Relaxed structures from a DFT study of an adlayer of CH3 on Al-terminated γ-TiAl(110)

They can include metastable forms and reference structures, such as a clean host or a free molecule. Learned potentials proposed many of the starting structures, and made any amorphous part.

A slab (Al48C20H60Ti36), relaxed in rev-vdW-DF2 with the first 48 atoms held:
164
Lattice="12.1905 0 0 -4.0635 11.2331 0 0 0 25" pbc="T T F"
Al 0 1.404 6
Al 4.064 1.404 6
Al 8.127 1.404 6
Al 0 4.212 6
Al 4.064 4.212 6
Al 8.127 4.212 6
Al 0 7.021 6
Al 4.064 7.021 6
Al 8.127 7.021 6
Al 0 9.829 6
Al 4.064 9.829 6
Al 8.127 9.829 6
Ti 2.032 0 7.404
Ti 6.095 0 7.404
Ti 10.159 0 7.404
Ti 2.032 2.808 7.404
Ti 6.095 2.808 7.404
Ti 10.159 2.808 7.404
Ti -2.032 5.617 7.404
Ti 2.032 5.617 7.404
Ti 6.095 5.617 7.404
Ti -2.032 8.425 7.404
Ti 2.032 8.425 7.404
Ti 6.095 8.425 7.404
Al 0 1.404 8.808
Al 4.064 1.404 8.808
Al 8.127 1.404 8.808
Al 0 4.212 8.808
Al 4.064 4.212 8.808
Al 8.127 4.212 8.808
Al 0 7.021 8.808
Al 4.064 7.021 8.808
Al 8.127 7.021 8.808
Al 0 9.829 8.808
Al 4.064 9.829 8.808
Al 8.127 9.829 8.808
Ti 2.032 0 10.212
Ti 6.095 0 10.212
Ti 10.159 0 10.212
Ti 2.032 2.808 10.212
Ti 6.095 2.808 10.212
Ti 10.159 2.808 10.212
Ti -2.032 5.617 10.212
Ti 2.032 5.617 10.212
Ti 6.095 5.617 10.212
Ti -2.032 8.425 10.212
Ti 2.032 8.425 10.212
Ti 6.095 8.425 10.212
Al 0.002 1.382 11.599
Al 8.152 1.4 11.586
Al -0.03 4.24 11.595
Al 4.025 4.196 11.642
Al 8.147 4.213 11.639
Al 8.144 7.003 11.601
Al -0.014 7.058 11.638
Al 4.093 9.819 11.617
Al 8.159 9.815 11.583
Al 4 1.443 11.688
Al 4.041 6.991 11.701
Al -0.043 9.838 11.705
Ti 6.191 0.036 12.926
Ti 10.212 2.797 12.927
Ti 6.234 11.15 12.925
Ti 1.877 2.792 13.047
Ti 6.287 2.811 13.034
Ti 1.967 5.602 13.02
Ti 6.196 5.615 13.049
Ti -1.961 5.67 13.019
Ti -2.117 8.423 13.028
Ti 6.227 8.409 12.976
Ti 2.062 8.471 13.064
Ti -2.139 11.206 13.198
H 8.653 1.875 14.012
H 5.87 1.398 14.14
H 4.505 4.942 14.205
H 4.759 3.262 14.28
Al 3.851 1.441 14.431
Al 4.262 9.71 14.412
H 8.997 3.449 14.488
Al -0.155 4.18 14.463
H 0.742 6.158 14.511
Al 8.221 6.994 14.509
H 0.624 7.909 14.483
H 9.172 0.26 14.556
C 9.477 1.344 14.572
C 5.283 4.212 14.587
Al 0.2 10.051 14.584
C 9.868 4.115 14.732
H 9.346 5.14 14.696
H 5.549 8.088 14.737
C 2.245 10.203 14.675
H 5.467 6.257 14.838
Al 3.444 6.945 14.797
C 1.369 7.079 14.754
C 6.175 7.119 14.821
Al 7.694 9.838 14.836
Al 11.553 1.413 14.851
H 1.214 2.413 14.923
H -1.665 8.732 14.876
H 2.395 9.04 14.887
C -2.366 9.66 14.874
H 1.113 0.559 14.969
C 1.836 1.455 14.98
H -1.67 10.56 15.01
Al 2.732 4.257 15.238
Al 7.27 4.333 15.16
Al 7.201 1.651 15.4
Al -1.122 6.72 15.44
H 9.543 1.612 15.638
H 5.223 4.24 15.69
H 2.242 10.443 15.746
H 10.069 3.963 15.804
H 1.491 7.12 15.846
H 6.396 7.191 15.895
H -2.632 9.593 15.938
H 2.141 1.442 16.036
C 4.609 1.547 16.29
H 5.398 0.802 16.438
C 4.599 9.812 16.386
C 0.234 4.346 16.453
C 8.74 6.873 16.486
H 5.027 2.52 16.567
C 0.145 9.725 16.583
H 5.37 9.1 16.684
H 4.974 10.797 16.676
H 0.739 3.446 16.818
H 0.852 5.195 16.761
H 9.248 5.957 16.828
C 3.872 6.814 16.768
H 0.661 8.792 16.834
C 11.417 1.561 16.863
H 9.299 7.726 16.885
C 7.612 9.704 16.9
H 4.454 5.919 17.014
H 3.704 9.606 16.991
H 3.884 1.301 17.08
H -0.678 4.409 17.062
H 7.819 6.875 17.08
H -0.841 9.699 17.065
H 0.71 10.508 17.099
H 10.717 0.802 17.227
H 11 2.527 17.174
C 3.049 3.921 17.207
C 7.062 4.483 17.165
H 4.434 7.664 17.155
C 7.525 1.293 17.339
H 7.38 8.694 17.256
H 6.852 10.343 17.344
H 0.164 1.414 17.42
H 2.94 6.756 17.353
C -0.698 6.945 17.415
H 8.563 9.991 17.391
H 2.64 2.951 17.526
H 6.344 3.741 17.54
H 4.1 3.941 17.523
H 6.66 5.465 17.457
H 8.572 1.467 17.634
H 7.258 0.279 17.66
H 7.997 4.329 17.724
H 0.373 6.946 17.669
H 2.531 4.686 17.797
H -1.131 7.86 17.832
H 6.901 1.983 17.918
H -1.156 6.108 17.96

A slab (Al48C20H60Ti36), relaxed in rev-vdW-DF2 with the first 48 atoms held:
164
Lattice="12.1905 0 0 -4.0635 11.2331 0 0 0 25" pbc="T T F"
Al 0 1.404 6
Al 4.064 1.404 6
Al 8.127 1.404 6
Al 0 4.212 6
Al 4.064 4.212 6
Al 8.127 4.212 6
Al 0 7.021 6
Al 4.064 7.021 6
Al 8.127 7.021 6
Al 0 9.829 6
Al 4.064 9.829 6
Al 8.127 9.829 6
Ti 2.032 0 7.404
Ti 6.095 0 7.404
Ti 10.159 0 7.404
Ti 2.032 2.808 7.404
Ti 6.095 2.808 7.404
Ti 10.159 2.808 7.404
Ti -2.032 5.617 7.404
Ti 2.032 5.617 7.404
Ti 6.095 5.617 7.404
Ti -2.032 8.425 7.404
Ti 2.032 8.425 7.404
Ti 6.095 8.425 7.404
Al 0 1.404 8.808
Al 4.064 1.404 8.808
Al 8.127 1.404 8.808
Al 0 4.212 8.808
Al 4.064 4.212 8.808
Al 8.127 4.212 8.808
Al 0 7.021 8.808
Al 4.064 7.021 8.808
Al 8.127 7.021 8.808
Al 0 9.829 8.808
Al 4.064 9.829 8.808
Al 8.127 9.829 8.808
Ti 2.032 0 10.212
Ti 6.095 0 10.212
Ti 10.159 0 10.212
Ti 2.032 2.808 10.212
Ti 6.095 2.808 10.212
Ti 10.159 2.808 10.212
Ti -2.032 5.617 10.212
Ti 2.032 5.617 10.212
Ti 6.095 5.617 10.212
Ti -2.032 8.425 10.212
Ti 2.032 8.425 10.212
Ti 6.095 8.425 10.212
Al -0.019 1.363 11.646
Al 8.116 1.429 11.61
Al -0.008 4.218 11.595
Al 4.064 4.194 11.642
Al 0.012 7.038 11.602
Al 0.003 9.849 11.643
Al 8.114 9.805 11.623
Al 4.051 9.853 11.61
Al 4.067 1.431 11.659
Al 8.121 4.23 11.658
Al 4.055 6.983 11.661
Al 8.145 7.043 11.668
Ti 10.193 2.825 12.931
Ti 2.048 8.458 12.942
Ti 6.153 0.065 12.978
Ti 1.995 2.786 13.004
Ti 2.036 5.547 12.955
Ti -1.943 5.683 12.965
Ti 6.058 8.419 13.018
Ti -2.006 11.224 13.046
Ti 6.109 11.188 13
Ti 6.167 2.852 13.094
Ti 6.17 5.631 13.118
Ti -1.888 8.429 13.056
H 8.616 2.182 14.178
H 0.638 7.743 14.231
H -3.705 10.496 14.203
H 4.486 5.002 14.324
H 8.759 8.796 14.287
H 8.85 0.49 14.421
H 4.699 3.27 14.407
H 8.977 3.777 14.388
Al -0.09 4.144 14.4
Al 3.961 9.75 14.44
Al 4.03 1.266 14.478
H 0.886 6.059 14.484
H 0.855 9.293 14.526
C 9.401 1.473 14.569
Al 8.269 6.79 14.556
C 1.452 7.04 14.597
C -2.932 9.77 14.595
C 5.231 4.232 14.713
C 9.966 4.165 14.739
Al 3.522 7.017 14.685
H 1.297 2.432 14.781
H 9.809 5.296 14.833
H 5.535 8.107 14.831
C 1.81 9.831 14.764
H 1.48 10.919 14.811
H 1.222 0.61 14.871
C 1.948 1.465 14.857
Al 11.456 1.458 14.872
H 5.61 6.268 14.947
C 6.256 7.191 14.896
Al 2.786 4.282 15.243
Al -0.961 9.97 15.213
Al 7.003 1.578 15.35
Al 7.216 4.291 15.268
Al -0.987 7.258 15.349
Al 6.797 10.039 15.307
H 9.486 1.622 15.66
H 1.569 7.189 15.68
H -2.982 9.798 15.699
H 10.077 3.891 15.797
H 5.192 4.263 15.816
H 2.012 9.618 15.823
H 2.219 1.518 15.92
H 6.487 7.266 15.97
C 4.619 1.409 16.42
C 0.24 4.464 16.37
C 4.386 9.972 16.412
C 8.924 6.991 16.483
H 0.959 5.258 16.586
H 5.189 2.319 16.66
C 3.865 6.815 16.677
H -2.772 7.947 16.72
H 4.844 10.921 16.718
H 5.223 0.552 16.756
H 9.599 6.18 16.817
H 5.025 9.181 16.812
C 11.497 1.588 16.896
H 0.604 3.571 16.881
H -0.684 4.758 16.895
H 4.389 5.893 16.955
H 3.46 9.891 17.005
H 3.782 1.436 17.126
H 4.466 7.627 17.095
H 11.086 2.546 17.247
C 3.014 3.889 17.209
C 7.06 4.668 17.245
H 2.915 6.818 17.236
H 8.105 6.951 17.211
C -0.197 7.449 17.22
H 0.502 8.302 17.243
C 7.263 9.611 17.218
C -1.225 10.325 17.185
H 10.867 0.807 17.34
H 0.304 1.472 17.346
C 7.526 1.485 17.306
H 2.276 0.025 17.353
H 6.697 5.688 17.438
H 8.598 1.65 17.507
H 2.502 2.962 17.509
H 4.056 3.8 17.543
H 7.053 8.568 17.493
H 8.307 9.814 17.494
H 0.35 6.583 17.607
H 6.326 3.995 17.713
H -1.803 9.522 17.663
H -0.284 10.402 17.745
H 7.248 0.533 17.776
H 8.006 4.541 17.792
H 2.558 4.696 17.795
H 6.983 2.26 17.856
H 6.638 10.222 17.884
H -0.983 7.668 17.955

A slab (Al48C20H60Ti36), relaxed in rev-vdW-DF2 with the first 48 atoms held:
164
Lattice="12.1905 0 0 -4.0635 11.2331 0 0 0 25" pbc="T T F"
Al 0 1.404 6
Al 4.064 1.404 6
Al 8.127 1.404 6
Al 0 4.212 6
Al 4.064 4.212 6
Al 8.127 4.212 6
Al 0 7.021 6
Al 4.064 7.021 6
Al 8.127 7.021 6
Al 0 9.829 6
Al 4.064 9.829 6
Al 8.127 9.829 6
Ti 2.032 0 7.404
Ti 6.095 0 7.404
Ti 10.159 0 7.404
Ti 2.032 2.808 7.404
Ti 6.095 2.808 7.404
Ti 10.159 2.808 7.404
Ti -2.032 5.617 7.404
Ti 2.032 5.617 7.404
Ti 6.095 5.617 7.404
Ti -2.032 8.425 7.404
Ti 2.032 8.425 7.404
Ti 6.095 8.425 7.404
Al 0 1.404 8.808
Al 4.064 1.404 8.808
Al 8.127 1.404 8.808
Al 0 4.212 8.808
Al 4.064 4.212 8.808
Al 8.127 4.212 8.808
Al 0 7.021 8.808
Al 4.064 7.021 8.808
Al 8.127 7.021 8.808
Al 0 9.829 8.808
Al 4.064 9.829 8.808
Al 8.127 9.829 8.808
Ti 2.032 0 10.212
Ti 6.095 0 10.212
Ti 10.159 0 10.212
Ti 2.032 2.808 10.212
Ti 6.095 2.808 10.212
Ti 10.159 2.808 10.212
Ti -2.032 5.617 10.212
Ti 2.032 5.617 10.212
Ti 6.095 5.617 10.212
Ti -2.032 8.425 10.212
Ti 2.032 8.425 10.212
Ti 6.095 8.425 10.212
Al -0.006 1.392 11.648
Al 4.061 1.428 11.635
Al 8.123 1.396 11.614
Al -0.002 4.237 11.636
Al 4.059 4.205 11.614
Al 8.121 4.199 11.649
Al -0.004 7.012 11.614
Al 4.057 7.009 11.649
Al 8.125 7.045 11.635
Al -0.006 9.816 11.648
Al 8.123 9.821 11.613
Al 4.062 9.853 11.636
Ti 2.072 0.012 12.994
Ti 6.095 0.012 12.993
Ti 2.032 2.821 12.993
Ti 6.171 2.786 13.012
Ti 10.199 2.819 12.996
Ti -2.032 5.628 12.993
Ti 2.108 5.596 13.013
Ti 6.136 5.628 12.994
Ti -1.956 8.402 13.012
Ti 2.072 8.437 12.996
Ti 6.097 8.438 12.993
Ti 6.172 11.211 13.013
H 8.577 2.116 14.188
H 4.514 4.925 14.187
H 0.447 7.733 14.187
H -3.612 10.54 14.186
H 8.838 0.434 14.375
Al 3.996 1.311 14.442
H 4.776 3.243 14.376
Al -0.065 4.117 14.444
H 0.71 6.05 14.373
Al 8.06 6.926 14.443
H 8.84 8.858 14.376
Al 3.998 9.733 14.444
C 9.373 1.413 14.578
C 5.31 4.223 14.577
C 1.243 7.031 14.577
C -2.816 9.839 14.577
H 1.085 0.684 14.813
C 1.899 1.445 14.846
H 1.353 2.455 14.786
H 9.219 3.49 14.818
C 10.029 4.255 14.847
H 9.478 5.263 14.786
H 5.149 6.302 14.811
C 5.962 7.063 14.845
H 5.415 8.072 14.784
H 1.097 9.105 14.819
C 1.903 9.874 14.848
H 1.348 10.879 14.785
Al 11.389 1.479 15.023
Al 7.328 4.287 15.019
Al 3.259 7.097 15.024
Al -0.798 9.903 15.017
Al 6.917 1.566 15.317
Al 2.858 4.375 15.318
Al -1.211 7.182 15.318
Al 6.92 9.991 15.318
H 9.396 1.517 15.678
H 5.335 4.328 15.677
H 1.264 7.133 15.678
H -2.792 9.944 15.676
H 2.184 1.431 15.909
H 10.315 4.246 15.91
H 6.246 7.051 15.908
H 2.188 9.867 15.911
C 4.59 1.518 16.37
C 0.53 4.324 16.371
C 8.652 7.132 16.371
C 4.595 9.937 16.371
H 5.157 2.426 16.622
H 1.095 5.233 16.622
H 9.218 8.042 16.623
H 5.161 10.846 16.623
H 5.148 0.655 16.759
H 1.092 3.462 16.758
H 9.212 6.27 16.761
H 5.155 9.074 16.757
H 3.721 1.575 17.035
C 11.345 1.731 17.027
H -0.337 4.378 17.038
C 7.287 4.533 17.024
H 7.783 7.188 17.035
C 3.212 7.349 17.029
H 3.728 9.992 17.039
C -0.838 10.15 17.022
C 7.436 1.341 17.259
H 10.981 2.725 17.318
C 3.379 4.162 17.262
H 6.923 5.527 17.317
C -0.692 6.964 17.261
H 2.846 8.344 17.318
C 7.442 9.775 17.261
H -1.197 11.145 17.316
H 10.648 1.014 17.478
H 8.502 1.484 17.492
H 0.127 1.575 17.52
H 6.592 3.814 17.474
H 4.444 4.316 17.494
H 8.261 4.377 17.514
H 2.516 6.632 17.479
H 0.372 7.118 17.495
H 4.184 7.196 17.522
H -1.536 9.434 17.471
H 8.508 9.922 17.492
H 0.135 9.989 17.512
H 7.145 0.362 17.662
H 3.098 3.182 17.669
H -0.973 5.982 17.665
H 7.156 8.796 17.668
H 6.883 2.073 17.856
H 2.819 4.891 17.856
H -1.253 7.691 17.857
H 6.888 10.508 17.856

A slab (Al48C20H60Ti36), relaxed in rev-vdW-DF2 with the first 48 atoms held:
164
Lattice="12.1905 0 0 -4.0635 11.2331 0 0 0 25" pbc="T T F"
Al 0 1.404 6
Al 4.064 1.404 6
Al 8.127 1.404 6
Al 0 4.212 6
Al 4.064 4.212 6
Al 8.127 4.212 6
Al 0 7.021 6
Al 4.064 7.021 6
Al 8.127 7.021 6
Al 0 9.829 6
Al 4.064 9.829 6
Al 8.127 9.829 6
Ti 2.032 0 7.404
Ti 6.095 0 7.404
Ti 10.159 0 7.404
Ti 2.032 2.808 7.404
Ti 6.095 2.808 7.404
Ti 10.159 2.808 7.404
Ti -2.032 5.617 7.404
Ti 2.032 5.617 7.404
Ti 6.095 5.617 7.404
Ti -2.032 8.425 7.404
Ti 2.032 8.425 7.404
Ti 6.095 8.425 7.404
Al 0 1.404 8.808
Al 4.064 1.404 8.808
Al 8.127 1.404 8.808
Al 0 4.212 8.808
Al 4.064 4.212 8.808
Al 8.127 4.212 8.808
Al 0 7.021 8.808
Al 4.064 7.021 8.808
Al 8.127 7.021 8.808
Al 0 9.829 8.808
Al 4.064 9.829 8.808
Al 8.127 9.829 8.808
Ti 2.032 0 10.212
Ti 6.095 0 10.212
Ti 10.159 0 10.212
Ti 2.032 2.808 10.212
Ti 6.095 2.808 10.212
Ti 10.159 2.808 10.212
Ti -2.032 5.617 10.212
Ti 2.032 5.617 10.212
Ti 6.095 5.617 10.212
Ti -2.032 8.425 10.212
Ti 2.032 8.425 10.212
Ti 6.095 8.425 10.212
Al 0.004 1.382 11.598
Al 8.153 1.399 11.587
Al -0.029 4.242 11.594
Al 4.024 4.196 11.643
Al 8.147 4.212 11.639
Al 8.144 7.001 11.6
Al -0.014 7.058 11.638
Al 4.093 9.82 11.619
Al 8.16 9.814 11.581
Al 3.997 1.443 11.687
Al 4.041 6.992 11.702
Al -0.044 9.838 11.706
Ti 6.189 0.038 12.928
Ti 10.216 2.795 12.925
Ti 6.24 11.148 12.924
Ti 1.876 2.792 13.048
Ti 6.286 2.81 13.032
Ti 1.968 5.604 13.02
Ti 6.195 5.612 13.048
Ti -1.961 5.669 13.02
Ti -2.12 8.422 13.026
Ti 6.23 8.408 12.976
Ti 2.063 8.474 13.065
Ti -2.139 11.204 13.198
H 8.659 1.869 14.008
H 5.842 1.401 14.13
H 4.504 4.942 14.207
H 4.752 3.262 14.278
Al 3.846 1.442 14.433
Al 4.268 9.71 14.411
H 8.996 3.443 14.482
Al -0.156 4.181 14.463
H 0.741 6.16 14.511
Al 8.22 6.99 14.51
H 0.624 7.911 14.481
H 9.187 0.255 14.559
C 9.484 1.342 14.571
C 5.28 4.209 14.586
Al 0.204 10.054 14.588
C 9.866 4.111 14.729
H 9.342 5.135 14.693
H 5.549 8.085 14.736
C 2.252 10.208 14.678
H 5.467 6.253 14.836
Al 3.443 6.946 14.8
C 1.368 7.082 14.754
C 6.175 7.114 14.821
Al 7.7 9.835 14.834
Al 11.558 1.414 14.851
H 1.212 2.41 14.922
H -1.651 8.728 14.871
H 2.407 9.04 14.882
C -2.358 9.653 14.872
H 1.111 0.553 14.968
C 1.832 1.45 14.981
H -1.667 10.557 15.01
Al 2.733 4.257 15.238
Al 7.27 4.318 15.156
Al 7.197 1.623 15.379
Al -1.124 6.712 15.446
H 9.546 1.613 15.635
H 5.226 4.237 15.69
H 10.064 3.958 15.801
H 1.489 7.124 15.846
H 2.244 10.433 15.753
H 6.394 7.186 15.896
H -2.626 9.581 15.936
H 2.135 1.438 16.038
C 4.601 1.548 16.291
H 5.393 0.807 16.44
C 4.608 9.809 16.384
C 0.228 4.353 16.454
C 8.739 6.869 16.486
H 5.015 2.522 16.571
C 0.15 9.727 16.586
H 5.379 9.096 16.678
H 4.984 10.794 16.675
H 0.733 3.453 16.819
H 0.847 5.201 16.762
H 9.246 5.951 16.828
C 3.872 6.813 16.769
H 0.662 8.792 16.836
C 11.418 1.564 16.862
H 9.3 7.721 16.886
C 7.622 9.709 16.899
H 4.456 5.919 17.015
H 3.714 9.603 16.991
H 3.875 1.295 17.078
H -0.684 4.414 17.063
H 7.818 6.871 17.081
H -0.836 9.704 17.069
H 0.719 10.507 17.103
H 10.722 0.802 17.228
H 10.996 2.529 17.17
C 3.044 3.923 17.208
C 7.07 4.472 17.16
H 4.432 7.665 17.158
C 7.52 1.282 17.323
H 7.398 8.697 17.258
H 6.858 10.342 17.342
H 0.165 1.423 17.422
H 2.94 6.752 17.354
C -0.699 6.95 17.419
H -3.619 10.005 17.386
H 2.636 2.952 17.527
H 6.353 3.731 17.537
H 4.095 3.945 17.526
H 6.671 5.454 17.452
H 8.566 1.463 17.617
H 7.258 0.269 17.651
H 8.007 4.316 17.716
H 0.371 6.952 17.675
H 2.524 4.688 17.797
H -1.133 7.867 17.831
H 6.893 1.972 17.898
H -1.159 6.115 17.967
